Relaxed structures from a DFT study of the etch step (*Si)2(*SiH)SiF + HF(g) + H2O(g) → (*Si)(*SiH)SiF2 + *SiH + H2O(g) (HF breaking the Si-Si back bond, with H2O as the proton's relay; biaxially strained by -2%) on Si(100)-(2×1), with one H on each dimer atom

They can include metastable forms, forms that only their symmetry keeps from distorting, and reference structures, such as a clean host or a free molecule. Many lattices were held, and may come from another functional. Learned potentials proposed many of the starting structures, and made any amorphous part.

A slab (2 F, 26 H, 1 O and 56 Si atoms), relaxed in r2SCAN+rVV10 with the first 32 atoms held:
85
Lattice="10.6541 0 0 0 10.6541 0 0 0 25" pbc="T T F"
H 0.79 0.79 6.005
H 6.115 0.787 6
H 1.874 1.874 6.005
H 7.203 1.876 6
H 3.453 3.453 6.005
H 8.778 3.451 6
H 4.537 4.537 6.005
H 9.867 4.54 6
H 0.787 6.115 6
H 6.117 6.117 6.005
H 1.876 7.203 6
H 7.201 7.201 6.005
H 3.451 8.778 6
H 8.78 8.78 6.005
H 4.54 9.867 6
H 9.864 9.864 6.005
Si 0 0 6.928
Si 5.327 0 6.928
Si 2.663 2.663 6.928
Si 7.99 2.663 6.928
Si 0 5.327 6.928
Si 5.327 5.327 6.928
Si 2.663 7.99 6.928
Si 7.99 7.99 6.928
Si 3.995 1.332 8.287
Si 9.322 1.332 8.287
Si 1.332 3.995 8.287
Si 6.659 3.995 8.287
Si 3.995 6.659 8.287
Si 9.322 6.659 8.287
Si 1.332 9.322 8.287
Si 6.659 9.322 8.287
Si 7.966 0.024 9.659
Si 5.345 2.641 9.663
Si 10.638 2.685 9.662
Si 2.641 5.349 9.664
Si 8.01 5.307 9.668
Si 0.028 7.962 9.661
Si 5.303 8.013 9.664
Si 2.685 10.634 9.671
Si 9.322 9.317 10.948
Si 1.347 1.353 10.978
Si 3.995 3.996 10.966
Si 6.64 6.649 10.972
Si 6.655 1.331 11.109
Si 9.335 3.998 11.107
Si 1.338 6.661 11.119
Si 3.989 9.311 11.119
Si 10.651 0.001 12.28
Si 2.663 2.699 12.34
Si 5.306 5.321 12.323
Si 7.981 7.994 12.287
Si 5.317 0 12.521
Si 8.002 2.664 12.504
Si 0.018 5.318 12.533
Si 2.701 7.943 12.549
Si 9.379 1.254 13.776
Si 3.964 1.431 13.805
Si 6.624 4.061 13.778
Si 9.245 6.713 13.774
Si 6.696 9.237 13.787
Si 1.29 9.393 13.76
Si 1.402 3.96 13.866
Si 3.99 6.465 13.872
Si 2.176 0.519 14.999
Si 0.44 2.18 15.041
Si 7.504 5.816 15.041
Si 5.77 7.479 15.008
Si 10.135 8.51 14.955
Si 8.43 10.185 15.021
Si 4.939 3.14 15.07
Si 3.103 4.682 15.358
H 2.586 0.075 16.385
H 0.011 2.503 16.429
H 5.413 2.643 16.396
H 7.912 5.425 16.422
H 5.417 7.909 16.401
H 10.498 8.105 16.379
H 8.084 10.557 16.424
F 2.549 3.697 16.596
F 2.996 5.951 16.582
H 2.691 8.934 16.576
H 2.657 7.223 16.741
H 1.29 8.192 16.7
O 2.246 8.17 17.004

A slab (2 F, 26 H, 1 O and 56 Si atoms), relaxed in r2SCAN+rVV10 with the first 32 atoms held:
85
Lattice="10.6541 0 0 0 10.6541 0 0 0 25" pbc="T T F"
H 0.79 0.79 6.005
H 6.115 0.787 6
H 1.874 1.874 6.005
H 7.203 1.876 6
H 3.453 3.453 6.005
H 8.778 3.451 6
H 4.537 4.537 6.005
H 9.867 4.54 6
H 0.787 6.115 6
H 6.117 6.117 6.005
H 1.876 7.203 6
H 7.201 7.201 6.005
H 3.451 8.778 6
H 8.78 8.78 6.005
H 4.54 9.867 6
H 9.864 9.864 6.005
Si 0 0 6.928
Si 5.327 0 6.928
Si 2.663 2.663 6.928
Si 7.99 2.663 6.928
Si 0 5.327 6.928
Si 5.327 5.327 6.928
Si 2.663 7.99 6.928
Si 7.99 7.99 6.928
Si 3.995 1.332 8.287
Si 9.322 1.332 8.287
Si 1.332 3.995 8.287
Si 6.659 3.995 8.287
Si 3.995 6.659 8.287
Si 9.322 6.659 8.287
Si 1.332 9.322 8.287
Si 6.659 9.322 8.287
Si 2.67 0.009 9.658
Si 7.965 0.022 9.66
Si 5.338 2.64 9.665
Si 10.639 2.687 9.674
Si 2.638 5.348 9.665
Si 8.034 5.295 9.671
Si 0.025 7.954 9.662
Si 5.308 8.007 9.655
Si 9.32 9.31 10.945
Si 1.336 1.354 11.003
Si 3.972 3.983 10.971
Si 6.665 6.646 10.95
Si 6.65 1.332 11.108
Si 9.362 4.004 11.147
Si 1.34 6.653 11.126
Si 3.991 9.348 11.062
Si 5.317 5.318 12.279
Si 7.996 7.972 12.288
Si 10.645 10.633 12.287
Si 2.67 2.682 12.381
Si 7.98 2.67 12.508
Si 2.655 8.058 12.472
Si 5.321 10.626 12.508
Si 0.054 5.326 12.606
Si 9.326 1.215 13.745
Si 4.092 6.695 13.687
Si 3.931 1.336 13.813
Si 6.583 4.067 13.779
Si 9.252 6.723 13.806
Si 6.703 9.214 13.778
Si 1.24 9.372 13.805
Si 1.395 3.88 13.957
H 3.151 5.77 14.379
Si 2.132 0.462 15.046
Si 0.372 2.088 15.037
Si 7.506 5.796 15.043
Si 8.426 10.149 15.022
Si 5.012 2.959 15.091
Si 5.806 7.478 15.055
Si 10.138 8.478 15.057
Si 3.016 4.067 15.718
O 2.63 8.036 16.19
H 2.515 0.109 16.442
H 5.598 2.411 16.351
H 10.573 2.435 16.412
H 7.895 5.384 16.423
H 5.44 7.89 16.437
H 8.025 10.578 16.393
H 10.482 8.095 16.452
H 2.823 7.169 16.571
F 3.148 5.379 16.659
F 2.492 3.043 16.855
H 2.829 8.679 16.877

A slab (2 F, 26 H, 1 O and 56 Si atoms), relaxed in r2SCAN+rVV10 with the first 32 atoms held:
85
Lattice="10.6541 0 0 0 10.6541 0 0 0 25" pbc="T T F"
H 0.79 0.79 6.005
H 6.115 0.787 6
H 1.874 1.874 6.005
H 7.203 1.876 6
H 3.453 3.453 6.005
H 8.778 3.451 6
H 4.537 4.537 6.005
H 9.867 4.54 6
H 0.787 6.115 6
H 6.117 6.117 6.005
H 1.876 7.203 6
H 7.201 7.201 6.005
H 3.451 8.778 6
H 8.78 8.78 6.005
H 4.54 9.867 6
H 9.864 9.864 6.005
Si 0 0 6.928
Si 5.327 0 6.928
Si 2.663 2.663 6.928
Si 7.99 2.663 6.928
Si 0 5.327 6.928
Si 5.327 5.327 6.928
Si 2.663 7.99 6.928
Si 7.99 7.99 6.928
Si 3.995 1.332 8.287
Si 9.322 1.332 8.287
Si 1.332 3.995 8.287
Si 6.659 3.995 8.287
Si 3.995 6.659 8.287
Si 9.322 6.659 8.287
Si 1.332 9.322 8.287
Si 6.659 9.322 8.287
Si 7.968 0.022 9.663
Si 5.35 2.64 9.664
Si 10.632 2.686 9.662
Si 8.008 5.307 9.664
Si 2.642 5.351 9.664
Si 0.024 7.969 9.664
Si 5.302 8.012 9.664
Si 2.686 10.631 9.664
Si 1.329 1.33 10.962
Si 3.998 3.998 10.962
Si 6.649 6.655 10.968
Si 9.324 9.324 10.962
Si 6.656 1.327 11.116
Si 9.323 3.998 11.108
Si 1.342 6.669 11.117
Si 3.989 9.315 11.116
Si 2.672 2.658 12.295
Si 5.315 5.328 12.319
Si 7.988 7.991 12.295
Si 0.007 10.647 12.307
Si 7.996 2.662 12.52
Si 0.002 5.337 12.514
Si 5.323 10.641 12.527
Si 2.664 7.995 12.553
Si 9.39 1.267 13.79
Si 3.925 1.384 13.795
Si 1.388 3.927 13.777
Si 6.605 4.057 13.792
Si 4.065 6.607 13.838
Si 9.259 6.73 13.788
Si 6.721 9.244 13.798
Si 1.27 9.399 13.825
Si 0.478 2.19 15.038
Si 4.873 3.113 15.031
Si 3.17 4.796 15
Si 7.526 5.801 15.038
Si 10.155 8.488 15.037
Si 8.461 10.181 15.037
Si 2.174 0.501 15.065
Si 5.835 7.496 15.071
F 2.768 8.118 16.101
H 0.075 2.608 16.414
H 5.239 2.74 16.43
H 7.941 5.4 16.416
H 10.505 8.086 16.434
H 8.066 10.575 16.421
H 2.565 0.161 16.459
F 2.723 5.111 16.547
H 5.494 7.89 16.465
H 2.419 7.795 16.951
H 2.017 6.195 17.907
O 1.875 7.108 18.201
H 0.919 7.227 18.229

A slab (2 F, 26 H, 1 O and 56 Si atoms), relaxed in r2SCAN+rVV10 with the first 32 atoms held:
85
Lattice="10.6541 0 0 0 10.6541 0 0 0 25" pbc="T T F"
H 0.79 0.79 6.005
H 6.115 0.787 6
H 1.874 1.874 6.005
H 7.203 1.876 6
H 3.453 3.453 6.005
H 8.778 3.451 6
H 4.537 4.537 6.005
H 9.867 4.54 6
H 0.787 6.115 6
H 6.117 6.117 6.005
H 1.876 7.203 6
H 7.201 7.201 6.005
H 3.451 8.778 6
H 8.78 8.78 6.005
H 4.54 9.867 6
H 9.864 9.864 6.005
Si 0 0 6.928
Si 5.327 0 6.928
Si 2.663 2.663 6.928
Si 7.99 2.663 6.928
Si 0 5.327 6.928
Si 5.327 5.327 6.928
Si 2.663 7.99 6.928
Si 7.99 7.99 6.928
Si 3.995 1.332 8.287
Si 9.322 1.332 8.287
Si 1.332 3.995 8.287
Si 6.659 3.995 8.287
Si 3.995 6.659 8.287
Si 9.322 6.659 8.287
Si 1.332 9.322 8.287
Si 6.659 9.322 8.287
Si 7.968 0.022 9.663
Si 5.35 2.64 9.664
Si 10.632 2.688 9.664
Si 2.639 5.349 9.664
Si 8.014 5.305 9.664
Si 0.021 7.966 9.664
Si 5.304 8.012 9.662
Si 2.684 10.636 9.664
Si 1.335 1.342 10.968
Si 3.993 3.993 10.962
Si 6.662 6.662 10.962
Si 9.32 9.32 10.963
Si 6.664 1.334 11.116
Si 9.329 4.002 11.116
Si 1.321 6.648 11.117
Si 3.993 9.321 11.108
Si 10.653 0.003 12.295
Si 2.663 2.676 12.319
Si 5.333 5.319 12.295
Si 7.998 7.983 12.308
Si 8.004 2.666 12.527
Si 2.654 7.988 12.515
Si 5.329 10.648 12.519
Si 10.649 5.326 12.553
Si 9.401 1.269 13.8
Si 3.934 1.384 13.791
Si 1.384 3.924 13.838
Si 6.609 4.066 13.795
Si 4.063 6.601 13.779
Si 9.246 6.721 13.828
Si 6.724 9.255 13.793
Si 1.262 9.386 13.787
Si 2.19 0.465 15.039
Si 4.88 3.115 15.03
Si 3.197 4.816 15
Si 5.8 7.512 15.04
Si 10.159 8.491 15.037
Si 8.465 10.184 15.039
Si 0.496 2.155 15.072
Si 7.489 5.817 15.067
F 10.519 5.215 16.097
H 2.589 0.048 16.416
H 5.251 2.749 16.428
H 5.381 7.913 16.416
H 10.562 8.142 16.434
H 8.072 10.577 16.424
H 0.105 2.497 16.466
H 7.828 5.427 16.462
F 2.884 5.256 16.55
H 0.187 5.563 16.947
H 1.79 5.951 17.904
O 0.88 6.118 18.193
H 0.779 7.077 18.187

A slab (2 F, 26 H, 1 O and 56 Si atoms), relaxed in r2SCAN+rVV10 with the first 32 atoms held:
85
Lattice="10.6541 0 0 0 10.6541 0 0 0 25" pbc="T T F"
H 0.79 0.79 6.005
H 6.115 0.787 6
H 1.874 1.874 6.005
H 7.203 1.876 6
H 3.453 3.453 6.005
H 8.778 3.451 6
H 4.537 4.537 6.005
H 9.867 4.54 6
H 0.787 6.115 6
H 6.117 6.117 6.005
H 1.876 7.203 6
H 7.201 7.201 6.005
H 3.451 8.778 6
H 8.78 8.78 6.005
H 4.54 9.867 6
H 9.864 9.864 6.005
Si 0 0 6.928
Si 5.327 0 6.928
Si 2.663 2.663 6.928
Si 7.99 2.663 6.928
Si 0 5.327 6.928
Si 5.327 5.327 6.928
Si 2.663 7.99 6.928
Si 7.99 7.99 6.928
Si 3.995 1.332 8.287
Si 9.322 1.332 8.287
Si 1.332 3.995 8.287
Si 6.659 3.995 8.287
Si 3.995 6.659 8.287
Si 9.322 6.659 8.287
Si 1.332 9.322 8.287
Si 6.659 9.322 8.287
Si 7.97 0.021 9.662
Si 5.349 2.642 9.663
Si 10.634 2.69 9.661
Si 8.014 5.308 9.664
Si 2.639 5.352 9.667
Si 0.024 7.967 9.668
Si 5.301 8.01 9.662
Si 2.684 10.629 9.663
Si 1.332 1.334 10.96
Si 3.996 3.997 10.964
Si 6.655 6.658 10.964
Si 9.323 9.323 10.965
Si 6.66 1.331 11.109
Si 9.343 4.017 11.112
Si 1.333 6.66 11.127
Si 3.973 9.299 11.113
Si 0.003 0.003 12.302
Si 2.667 2.661 12.302
Si 5.326 5.326 12.31
Si 7.989 7.988 12.301
Si 8.012 2.677 12.497
Si 5.315 10.631 12.495
Si 0.009 5.342 12.56
Si 2.65 7.979 12.566
Si 9.39 1.288 13.778
Si 3.934 1.365 13.77
Si 1.415 3.926 13.819
Si 6.628 4.06 13.775
Si 4.063 6.575 13.834
Si 9.254 6.753 13.823
Si 6.702 9.254 13.777
Si 1.239 9.392 13.824
Si 2.187 0.483 15.046
Si 0.487 2.174 15.048
Si 4.927 3.065 14.999
Si 3.238 4.744 15.033
Si 7.512 5.807 15.049
Si 8.414 10.229 15.009
Si 5.819 7.506 15.053
Si 10.1 8.548 15.065
F 1.418 6.705 15.587
H 2.596 0.1 16.43
H 0.086 2.566 16.432
H 5.31 2.675 16.388
H 7.904 5.402 16.432
H 1.007 6.327 16.389
H 5.434 7.914 16.436
H 8.001 10.641 16.384
H 10.368 8.269 16.504
F 2.975 4.931 16.644
O 0.518 5.546 17.593
H 1.339 5.055 17.748
H 0.364 6.081 18.378

A slab (2 F, 26 H, 1 O and 56 Si atoms), relaxed in r2SCAN+rVV10 with the first 32 atoms held:
85
Lattice="10.6541 0 0 0 10.6541 0 0 0 25" pbc="T T F"
H 0.79 0.79 6.005
H 6.115 0.787 6
H 1.874 1.874 6.005
H 7.203 1.876 6
H 3.453 3.453 6.005
H 8.778 3.451 6
H 4.537 4.537 6.005
H 9.867 4.54 6
H 0.787 6.115 6
H 6.117 6.117 6.005
H 1.876 7.203 6
H 7.201 7.201 6.005
H 3.451 8.778 6
H 8.78 8.78 6.005
H 4.54 9.867 6
H 9.864 9.864 6.005
Si 0 0 6.928
Si 5.327 0 6.928
Si 2.663 2.663 6.928
Si 7.99 2.663 6.928
Si 0 5.327 6.928
Si 5.327 5.327 6.928
Si 2.663 7.99 6.928
Si 7.99 7.99 6.928
Si 3.995 1.332 8.287
Si 9.322 1.332 8.287
Si 1.332 3.995 8.287
Si 6.659 3.995 8.287
Si 3.995 6.659 8.287
Si 9.322 6.659 8.287
Si 1.332 9.322 8.287
Si 6.659 9.322 8.287
Si 7.965 0.021 9.663
Si 5.349 2.635 9.663
Si 10.634 2.686 9.664
Si 2.643 5.35 9.662
Si 8.013 5.306 9.662
Si 0.023 7.97 9.662
Si 5.304 8.015 9.667
Si 2.686 10.636 9.667
Si 1.336 1.34 10.971
Si 3.994 3.99 10.958
Si 6.663 6.662 10.964
Si 9.32 9.322 10.961
Si 6.643 1.313 11.118
Si 9.32 3.994 11.109
Si 1.346 6.671 11.11
Si 3.999 9.33 11.12
Si 10.652 0.001 12.296
Si 2.679 2.663 12.32
Si 5.334 5.314 12.29
Si 7.986 8.001 12.31
Si 7.981 2.647 12.507
Si 0.008 5.339 12.504
Si 2.671 8.007 12.537
Si 5.32 10.643 12.565
Si 9.37 1.259 13.783
Si 3.919 1.391 13.843
Si 1.385 3.947 13.789
Si 6.593 4.034 13.782
Si 4.091 6.606 13.783
Si 9.27 6.722 13.779
Si 6.722 9.24 13.84
Si 1.265 9.408 13.806
Si 0.435 2.216 15.024
Si 3.169 4.848 14.992
Si 7.553 5.755 15.014
Si 10.166 8.478 15.033
Si 2.121 0.533 15.061
Si 4.858 3.138 15.065
Si 5.869 7.438 15.058
Si 8.472 10.177 15.063
H 0.029 2.618 16.401
H 7.957 5.353 16.393
H 10.575 8.075 16.418
H 8.101 10.579 16.449
H 2.391 0.195 16.483
H 5.244 2.787 16.461
F 2.758 5.37 16.491
H 5.527 7.697 16.478
F 4.766 10.072 16.503
H 4.124 9.394 16.699
H 3.02 7.283 16.935
H 2.022 8.458 16.872
O 2.959 8.249 16.956
